Relaxed structures from a DFT study of V on Rh's site at the 1/2⟨110⟩ 60° dislocation in Rh (Fm-3m)

They can include metastable forms and reference structures, such as a clean host or a free molecule. Learned potentials proposed many of the starting structures, and made any amorphous part.

The defect in the dipole's cell (Rh629V), relaxed in PBEsol with the first 423 atoms held:
630
Lattice="40.6923 0 -0.6684 1.2043 26.2167 0.6924 0 0 8.0214" pbc="T T T"
Rh 19.523 1.009 -0.283
Rh 39.639 9.877 -0.299
Rh 25.884 3.016 -0.175
Rh 21.156 3.115 -0.21
Rh 22.783 5.244 -0.15
Rh 38.204 7.618 -0.202
Rh 30.61 3.037 -0.112
Rh 35.337 3.162 -0.056
Rh 27.461 5.187 -0.125
Rh 32.133 5.243 -0.098
Rh 36.815 5.379 -0.078
Rh 24.398 7.395 -0.107
Rh 29.011 7.377 -0.102
Rh 19.806 7.525 -0.113
Rh 33.62 7.463 -0.122
Rh 21.406 9.667 -0.066
Rh 38.6 1.124 0.007
Rh 40.088 3.338 0.003
Rh 2.021 7.829 0.24
Rh 0.868 5.543 0.703
Rh 38.303 25.131 0.701
Rh 2.701 1.299 0.774
Rh 41.566 23.092 0.764
Rh 7.524 1.367 0.937
Rh 4.237 3.482 0.891
Rh 40.325 14.306 0.942
Rh 17.13 1.117 1.041
Rh 12.33 1.321 1.006
Rh 9.119 3.534 1.036
Rh 40.47 7.722 1.049
Rh 38.845 12.043 1.031
Rh 21.91 0.917 1.071
Rh 23.523 3.05 1.142
Rh 18.78 3.206 1.115
Rh 13.991 3.427 1.091
Rh 5.761 5.64 1.101
Rh 37.373 9.78 1.11
Rh 28.246 3.013 1.191
Rh 25.124 5.201 1.198
Rh 29.797 5.202 1.227
Rh 20.435 5.313 1.179
Rh 34.471 5.305 1.249
Rh 15.682 5.508 1.171
Rh 10.679 5.668 1.161
Rh 22.096 7.448 1.227
Rh 26.704 7.371 1.234
Rh 31.317 7.41 1.23
Rh 35.918 7.533 1.186
Rh 17.535 7.624 1.223
Rh 13.092 7.872 1.235
Rh 36.211 1.033 1.312
Rh 32.972 3.09 1.255
Rh 37.709 3.246 1.306
Rh 39.172 5.462 1.281
Rh 8.712 7.89 1.279
Rh 23.683 9.601 1.267
Rh 19.139 9.757 1.275
Rh 14.644 9.988 1.295
Rh 10.167 10.113 1.344
Rh 20.701 11.896 1.32
Rh 16.198 12.118 1.341
Rh 4.257 7.856 1.431
Rh 5.706 10.07 1.444
Rh 7.198 12.293 1.428
Rh 11.697 12.292 1.371
Rh 17.765 14.255 1.383
Rh 13.247 14.443 1.402
Rh 8.709 14.504 1.432
Rh 14.805 16.59 1.442
Rh 2.382 25.305 1.436
Rh 2.685 12.212 1.54
Rh 4.172 14.444 1.496
Rh 1.112 16.556 1.548
Rh 5.676 16.668 1.478
Rh 10.244 16.691 1.451
Rh 16.405 18.732 1.489
Rh 2.59 18.792 1.498
Rh 7.199 18.879 1.478
Rh 11.812 18.861 1.483
Rh 18.137 20.854 1.539
Rh 4.077 21.012 1.474
Rh 13.427 21.012 1.526
Rh 8.749 21.069 1.501
Rh 5.6 23.218 1.488
Rh 7.151 25.407 1.544
Rh 1.209 9.975 1.613
Rh 19.818 22.943 1.608
Rh 15.054 23.141 1.586
Rh 10.326 23.24 1.551
Rh 11.919 25.398 1.622
Rh 16.687 25.248 1.658
Rh 0.304 1.219 2.051
Rh 1.797 3.434 2.077
Rh 40.692 25.222 2.07
Rh 5.11 1.342 2.204
Rh 40.986 18.722 2.196
Rh 9.931 1.367 2.315
Rh 6.673 3.512 2.323
Rh 3.327 5.594 2.303
Rh 41.111 12.137 2.288
Rh 19.523 1.009 2.391
Rh 14.732 1.227 2.363
Rh 16.392 3.313 2.441
Rh 11.568 3.517 2.406
Rh 39.639 9.877 2.374
Rh 25.884 3.016 2.499
Rh 21.156 3.115 2.464
Rh 22.783 5.244 2.524
Rh 27.461 5.187 2.549
Rh 18.073 5.403 2.511
Rh 13.223 5.612 2.504
Rh 8.193 5.663 2.482
Rh 38.204 7.618 2.472
Rh 30.61 3.037 2.562
Rh 35.337 3.162 2.617
Rh 32.133 5.243 2.576
Rh 36.815 5.379 2.596
Rh 24.398 7.395 2.567
Rh 29.011 7.377 2.572
Rh 19.806 7.525 2.561
Rh 33.62 7.463 2.552
Rh 15.296 7.746 2.563
Rh 10.905 7.923 2.589
Rh 21.406 9.667 2.608
Rh 16.886 9.868 2.619
Rh 38.6 1.124 2.681
Rh 40.088 3.338 2.677
Rh 6.492 7.859 2.666
Rh 7.936 10.096 2.723
Rh 12.404 10.082 2.652
Rh 18.446 12.002 2.666
Rh 13.949 12.223 2.691
Rh 9.446 12.31 2.731
Rh 15.511 14.36 2.73
Rh 4.946 12.263 2.812
Rh 6.442 14.485 2.795
Rh 10.978 14.492 2.751
Rh 17.072 16.499 2.775
Rh 3.393 16.621 2.843
Rh 7.96 16.694 2.798
Rh 12.528 16.655 2.783
Rh 18.676 18.633 2.826
Rh 4.893 18.845 2.82
Rh 14.114 18.809 2.823
Rh 9.506 18.885 2.816
Rh 1.739 20.95 2.801
Rh 6.413 21.054 2.822
Rh 3.238 23.165 2.794
Rh 4.764 25.371 2.82
Rh 2.021 7.829 2.913
Rh 3.464 10.04 2.855
Rh 1.901 14.385 2.884
Rh 15.775 20.943 2.871
Rh 11.086 21.055 2.852
Rh 17.43 23.051 2.935
Rh 7.963 23.243 2.859
Rh 12.687 23.206 2.908
Rh 9.538 25.418 2.928
Rh 19.08 25.14 3.009
Rh 14.3 25.339 2.979
Rh 2.701 1.299 3.447
Rh 0.868 5.543 3.376
Rh 41.566 23.092 3.438
Rh 38.303 25.131 3.375
Rh 7.524 1.367 3.611
Rh 4.237 3.482 3.565
Rh 40.325 14.306 3.616
Rh 21.91 0.917 3.744
Rh 17.13 1.117 3.714
Rh 12.33 1.321 3.679
Rh 9.119 3.534 3.71
Rh 40.47 7.722 3.722
Rh 38.845 12.043 3.705
Rh 23.523 3.05 3.816
Rh 18.78 3.206 3.788
Rh 13.991 3.427 3.765
Rh 15.682 5.508 3.845
Rh 5.761 5.64 3.775
Rh 10.679 5.668 3.835
Rh 37.373 9.78 3.784
Rh 28.247 3.013 3.864
Rh 32.972 3.09 3.929
Rh 25.124 5.201 3.871
Rh 29.797 5.202 3.901
Rh 20.435 5.313 3.852
Rh 34.471 5.305 3.923
Rh 22.096 7.448 3.901
Rh 26.704 7.371 3.908
Rh 31.317 7.41 3.904
Rh 35.918 7.533 3.86
Rh 17.535 7.624 3.897
Rh 13.092 7.872 3.909
Rh 23.683 9.601 3.941
Rh 19.139 9.757 3.949
Rh 36.211 1.033 3.985
Rh 37.709 3.246 3.98
Rh 39.172 5.462 3.955
Rh 8.712 7.89 3.953
Rh 14.644 9.988 3.969
Rh 10.167 10.113 4.018
Rh 20.7 11.896 3.994
Rh 16.198 12.118 4.015
Rh 11.697 12.292 4.044
Rh 4.257 7.856 4.105
Rh 5.706 10.07 4.117
Rh 7.198 12.293 4.102
Rh 17.765 14.255 4.057
Rh 13.247 14.443 4.076
Rh 8.709 14.504 4.106
Rh 14.805 16.59 4.116
Rh 10.244 16.691 4.125
Rh 4.077 21.012 4.148
Rh 2.382 25.305 4.11
Rh 2.685 12.212 4.213
Rh 4.172 14.444 4.17
Rh 1.112 16.556 4.222
Rh 5.676 16.668 4.152
Rh 16.405 18.732 4.162
Rh 2.59 18.792 4.172
Rh 7.199 18.879 4.152
Rh 11.812 18.861 4.156
Rh 18.137 20.854 4.213
Rh 13.427 21.012 4.2
Rh 8.749 21.069 4.175
Rh 5.6 23.218 4.161
Rh 10.326 23.24 4.225
Rh 7.151 25.407 4.217
Rh 1.209 9.975 4.286
Rh 19.818 22.943 4.282
Rh 15.054 23.141 4.26
Rh 16.687 25.248 4.332
Rh 11.919 25.398 4.295
Rh 0.304 1.219 4.725
Rh 40.692 25.222 4.744
Rh 1.797 3.434 4.751
Rh 5.11 1.342 4.877
Rh 40.986 18.722 4.87
Rh 14.732 1.227 5.036
Rh 9.931 1.367 4.989
Rh 6.672 3.512 4.996
Rh 3.327 5.594 4.977
Rh 39.639 9.877 5.048
Rh 41.111 12.137 4.962
Rh 19.523 1.009 5.065
Rh 21.156 3.115 5.138
Rh 16.392 3.313 5.115
Rh 11.568 3.517 5.079
Rh 38.204 7.618 5.146
Rh 25.884 3.016 5.173
Rh 30.61 3.037 5.236
Rh 22.783 5.244 5.198
Rh 27.461 5.187 5.223
Rh 32.133 5.243 5.25
Rh 18.073 5.403 5.184
Rh 13.223 5.612 5.177
Rh 8.193 5.663 5.156
Rh 24.398 7.395 5.241
Rh 29.011 7.377 5.246
Rh 19.806 7.525 5.234
Rh 33.62 7.463 5.226
Rh 15.296 7.746 5.237
Rh 35.337 3.162 5.291
Rh 40.088 3.338 5.35
Rh 36.815 5.379 5.27
Rh 6.492 7.859 5.34
Rh 10.905 7.923 5.263
Rh 21.406 9.667 5.282
Rh 16.886 9.868 5.293
Rh 12.404 10.082 5.325
Rh 18.446 12.002 5.34
Rh 38.6 1.124 5.354
Rh 7.936 10.096 5.397
Rh 13.949 12.223 5.365
Rh 9.446 12.31 5.404
Rh 15.511 14.36 5.403
Rh 10.978 14.492 5.425
Rh 17.072 16.499 5.448
Rh 3.464 10.04 5.529
Rh 4.946 12.263 5.486
Rh 6.442 14.485 5.469
Rh 3.393 16.621 5.517
Rh 7.96 16.694 5.472
Rh 12.528 16.655 5.456
Rh 18.676 18.633 5.5
Rh 4.893 18.845 5.494
Rh 14.114 18.809 5.497
Rh 9.506 18.885 5.49
Rh 1.739 20.95 5.475
Rh 15.775 20.943 5.544
Rh 6.413 21.054 5.496
Rh 11.086 21.055 5.526
Rh 3.238 23.165 5.468
Rh 7.963 23.243 5.533
Rh 4.764 25.371 5.494
Rh 2.021 7.829 5.587
Rh 1.901 14.385 5.557
Rh 17.43 23.051 5.608
Rh 12.687 23.206 5.582
Rh 9.538 25.418 5.602
Rh 19.08 25.14 5.682
Rh 14.3 25.339 5.653
Rh 0.868 5.543 6.05
Rh 38.303 25.131 6.049
Rh 2.701 1.299 6.121
Rh 41.566 23.092 6.112
Rh 4.237 3.482 6.239
Rh 7.524 1.367 6.284
Rh 40.325 14.306 6.29
Rh 21.91 0.917 6.418
Rh 17.13 1.117 6.388
Rh 12.33 1.321 6.353
Rh 13.991 3.427 6.438
Rh 9.119 3.534 6.383
Rh 5.761 5.64 6.449
Rh 40.47 7.722 6.396
Rh 38.845 12.043 6.378
Rh 23.523 3.05 6.489
Rh 28.247 3.013 6.538
Rh 18.78 3.206 6.462
Rh 25.124 5.201 6.545
Rh 20.435 5.313 6.526
Rh 15.682 5.508 6.518
Rh 10.679 5.668 6.509
Rh 35.918 7.533 6.533
Rh 37.373 9.78 6.457
Rh 32.972 3.09 6.603
Rh 29.797 5.202 6.575
Rh 34.471 5.305 6.596
Rh 39.172 5.462 6.629
Rh 22.096 7.448 6.574
Rh 26.704 7.371 6.581
Rh 31.317 7.41 6.577
Rh 17.535 7.624 6.571
Rh 8.712 7.89 6.627
Rh 13.092 7.872 6.583
Rh 23.683 9.601 6.614
Rh 19.139 9.757 6.622
Rh 14.644 9.988 6.643
Rh 36.211 1.033 6.659
Rh 37.709 3.246 6.654
Rh 10.167 10.113 6.691
Rh 20.701 11.896 6.667
Rh 16.198 12.118 6.689
Rh 11.697 12.292 6.718
Rh 17.765 14.255 6.731
Rh 4.257 7.856 6.778
Rh 5.706 10.071 6.791
Rh 7.198 12.293 6.775
Rh 4.172 14.444 6.843
Rh 13.247 14.443 6.75
Rh 8.709 14.504 6.78
Rh 14.805 16.59 6.79
Rh 5.676 16.668 6.826
Rh 10.244 16.691 6.799
Rh 16.405 18.732 6.836
Rh 2.59 18.792 6.846
Rh 7.199 18.879 6.826
Rh 11.812 18.861 6.83
Rh 4.077 21.012 6.821
Rh 8.749 21.069 6.848
Rh 5.6 23.218 6.835
Rh 2.382 25.305 6.784
Rh 2.685 12.212 6.887
Rh 1.112 16.556 6.895
Rh 18.137 20.854 6.886
Rh 13.427 21.012 6.874
Rh 15.054 23.141 6.934
Rh 10.326 23.24 6.898
Rh 7.151 25.407 6.891
Rh 1.209 9.975 6.96
Rh 19.818 22.943 6.956
Rh 16.687 25.248 7.006
Rh 11.919 25.398 6.969
Rh 0.304 1.219 7.398
Rh 1.797 3.434 7.424
Rh 40.692 25.222 7.417
Rh 40.986 18.722 7.544
Rh 5.11 1.342 7.551
Rh 41.111 12.137 7.635
Rh 14.732 1.227 7.71
Rh 9.931 1.367 7.662
Rh 6.672 3.512 7.67
Rh 3.327 5.594 7.651
Rh 16.392 3.313 7.788
Rh 11.568 3.517 7.753
Rh 8.193 5.663 7.829
Rh 18.073 5.403 7.858
Rh 13.223 5.612 7.851
Rh 15.296 7.746 7.911
Rh 10.905 7.924 7.936
Rh 6.492 7.859 8.014
Rh 16.886 9.868 7.967
Rh 12.404 10.082 7.999
Rh 18.446 12.002 8.014
Rh 13.949 12.223 8.038
Rh 7.936 10.096 8.07
Rh 9.446 12.31 8.078
Rh 15.511 14.36 8.078
Rh 6.442 14.485 8.143
Rh 10.978 14.492 8.1
Rh 17.072 16.499 8.123
Rh 7.96 16.694 8.146
Rh 12.528 16.655 8.131
Rh 1.739 20.95 8.149
Rh 3.238 23.165 8.142
Rh 3.464 10.04 8.202
Rh 4.946 12.263 8.16
Rh 1.901 14.385 8.232
Rh 3.393 16.621 8.191
Rh 18.676 18.633 8.174
Rh 4.893 18.845 8.168
Rh 14.114 18.809 8.171
Rh 9.506 18.885 8.164
Rh 15.775 20.943 8.219
Rh 6.413 21.054 8.171
Rh 11.086 21.055 8.2
Rh 7.963 23.243 8.207
Rh 4.764 25.371 8.168
Rh 17.43 23.051 8.283
Rh 12.687 23.206 8.256
Rh 14.3 25.339 8.327
Rh 9.538 25.418 8.276
Rh 19.08 25.14 8.357
Rh 29.058 0.848 -0.171
Rh 24.291 0.859 -0.247
Rh 35.098 9.7 -0.171
Rh 36.579 11.948 -0.234
Rh 33.523 14.046 -0.158
Rh 33.827 0.948 -0.062
Rh 25.966 9.564 -0.075
Rh 30.534 9.588 -0.102
Rh 27.503 11.75 -0.054
Rh 32.038 11.813 -0.12
Rh 29.017 13.974 -0.052
Rh 22.964 11.813 -0.026
Rh 24.514 13.965 0.008
Rh 26.048 16.142 0.034
Rh 23.122 18.384 0.14
Rh 27.519 18.35 0.09
Rh 25.536 20.586 0.212
Rh 30.447 20.592 0.262
Rh 27.095 22.72 0.34
Rh 22.22 22.829 0.285
Rh 23.88 24.935 0.37
Rh 28.685 24.887 0.436
Rh 31.967 22.774 0.467
Rh 33.51 24.955 0.599
Rh 35.34 20.713 0.668
Rh 36.813 22.916 0.704
Rh 40.086 20.876 0.785
Rh 38.699 18.636 0.912
Rh 37.264 16.375 1.008
Rh 26.674 0.836 1.12
Rh 35.793 14.117 1.095
Rh 34.197 18.43 1.137
Rh 31.445 0.883 1.227
Rh 32.817 9.637 1.208
Rh 34.31 11.872 1.167
Rh 31.268 13.984 1.247
Rh 32.738 16.225 1.202
Rh 28.251 9.561 1.252
Rh 25.234 11.764 1.3
Rh 29.767 11.771 1.256
Rh 26.767 13.945 1.32
Rh 28.279 16.155 1.333
Rh 29.723 18.383 1.349
Rh 22.263 14.033 1.36
Rh 23.81 16.174 1.4
Rh 19.327 16.389 1.431
Rh 25.302 18.341 1.474
Rh 20.92 18.512 1.489
Rh 22.984 20.643 1.547
Rh 28.017 20.581 1.56
Rh 24.64 22.739 1.643
Rh 32.866 20.658 1.724
Rh 29.53 22.738 1.72
Rh 26.278 24.888 1.733
Rh 21.478 25.029 1.687
Rh 31.097 24.912 1.84
Rh 34.407 22.817 1.968
Rh 35.904 25.033 1.998
Rh 37.73 20.793 2.098
Rh 39.193 23.008 2.075
Rh 39.53 16.473 2.273
Rh 36.432 18.531 2.334
Rh 24.291 0.856 2.427
Rh 36.58 11.948 2.44
Rh 38.059 14.21 2.352
Rh 35.001 16.277 2.437
Rh 29.059 0.848 2.503
Rh 35.099 9.699 2.502
Rh 33.527 14.047 2.513
Rh 33.827 0.948 2.612
Rh 25.966 9.564 2.599
Rh 30.533 9.586 2.572
Rh 22.964 11.813 2.648
Rh 27.502 11.751 2.619
Rh 32.038 11.814 2.555
Rh 29.017 13.964 2.626
Rh 30.506 16.193 2.616
Rh 31.948 18.409 2.637
Rh 24.516 13.966 2.681
Rh 20.014 14.139 2.71
Rh 26.048 16.148 2.71
Rh 21.569 16.268 2.756
Rh 23.124 18.383 2.817
Rh 27.512 18.358 2.769
Rh 25.524 20.591 2.888
Rh 30.434 20.608 2.935
Rh 20.526 20.749 2.879
Rh 27.088 22.719 3.011
Rh 22.219 22.829 2.959
Rh 23.879 24.935 3.043
Rh 31.963 22.77 3.147
Rh 28.682 24.888 3.108
Rh 35.342 20.713 3.342
Rh 33.506 24.952 3.273
Rh 36.814 22.917 3.377
Rh 40.087 20.876 3.459
Rh 38.696 18.637 3.582
Rh 37.264 16.376 3.682
Rh 26.674 0.837 3.794
Rh 34.31 11.872 3.841
Rh 35.793 14.117 3.77
Rh 34.207 18.422 3.798
Rh 31.445 0.883 3.901
Rh 28.251 9.561 3.926
Rh 32.816 9.637 3.88
Rh 29.769 11.771 3.931
Rh 31.269 13.986 3.91
Rh 32.741 16.224 3.874
Rh 25.234 11.765 3.973
Rh 26.767 13.949 3.997
Rh 22.263 14.033 4.034
Rh 28.281 16.166 4.008
Rh 23.81 16.173 4.075
Rh 19.327 16.389 4.105
Rh 25.308 18.338 4.133
Rh 29.712 18.414 4.104
Rh 20.92 18.511 4.159
Rh 22.984 20.644 4.221
Rh 28.003 20.586 4.235
Rh 24.64 22.739 4.318
Rh 32.87 20.65 4.396
Rh 29.527 22.741 4.399
Rh 26.277 24.889 4.407
Rh 21.478 25.029 4.361
Rh 31.096 24.909 4.514
Rh 34.406 22.815 4.641
Rh 39.194 23.008 4.748
Rh 35.904 25.033 4.671
Rh 37.731 20.793 4.772
Rh 39.529 16.474 4.946
Rh 38.059 14.211 5.025
Rh 36.436 18.53 5.011
Rh 24.291 0.858 5.101
Rh 36.579 11.949 5.114
Rh 35 16.28 5.112
Rh 29.058 0.848 5.177
Rh 30.534 9.588 5.247
Rh 35.097 9.7 5.176
Rh 32.038 11.812 5.231
Rh 33.524 14.045 5.188
Rh 33.826 0.947 5.286
Rh 25.966 9.565 5.273
Rh 22.964 11.813 5.321
Rh 27.504 11.752 5.292
Rh 29.017 13.974 5.3
Rh 30.499 16.223 5.302
Rh 31.942 18.402 5.326
Rh 24.514 13.966 5.354
Rh 20.014 14.139 5.383
Rh 26.051 16.146 5.387
Rh 21.57 16.268 5.43
Rh 23.123 18.385 5.492
Rh 27.531 18.362 5.47
Rh 25.531 20.589 5.564
Rh 30.44 20.572 5.608
Rh 20.528 20.748 5.553
Rh 22.22 22.829 5.633
Rh 27.098 22.72 5.684
Rh 23.88 24.935 5.717
Rh 31.965 22.768 5.825
Rh 28.685 24.887 5.784
Rh 33.508 24.952 5.947
Rh 35.343 20.711 6.015
Rh 40.087 20.876 6.133
Rh 36.813 22.916 6.05
Rh 38.699 18.637 6.258
Rh 35.791 14.118 6.444
Rh 37.263 16.376 6.356
Rh 26.673 0.838 6.467
Rh 34.309 11.872 6.515
Rh 32.744 16.216 6.548
Rh 34.193 18.424 6.482
Rh 31.444 0.883 6.574
Rh 28.251 9.562 6.6
Rh 32.817 9.634 6.555
Rh 25.234 11.765 6.647
Rh 29.769 11.779 6.604
Rh 31.265 14.002 6.588
Rh 26.76 13.934 6.669
Rh 22.263 14.033 6.708
Rh 23.812 16.175 6.748
Rh 28.288 16.183 6.682
Rh 19.327 16.389 6.779
Rh 25.313 18.333 6.811
Rh 20.918 18.511 6.834
V 29.717 18.458 6.751
Rh 22.989 20.645 6.895
Rh 28.016 20.567 6.91
Rh 24.644 22.739 6.991
Rh 21.478 25.029 7.034
Rh 32.886 20.657 7.077
Rh 29.536 22.736 7.068
Rh 26.279 24.889 7.081
Rh 31.096 24.91 7.187
Rh 34.412 22.818 7.316
Rh 35.906 25.034 7.345
Rh 37.73 20.793 7.446
Rh 39.193 23.008 7.422
Rh 39.53 16.474 7.62
Rh 38.058 14.211 7.699
Rh 36.435 18.532 7.682
Rh 35 16.282 7.789
Rh 30.498 16.216 7.946
Rh 31.93 18.402 7.947
Rh 20.014 14.139 8.057
Rh 21.57 16.268 8.103
Rh 20.527 20.748 8.227
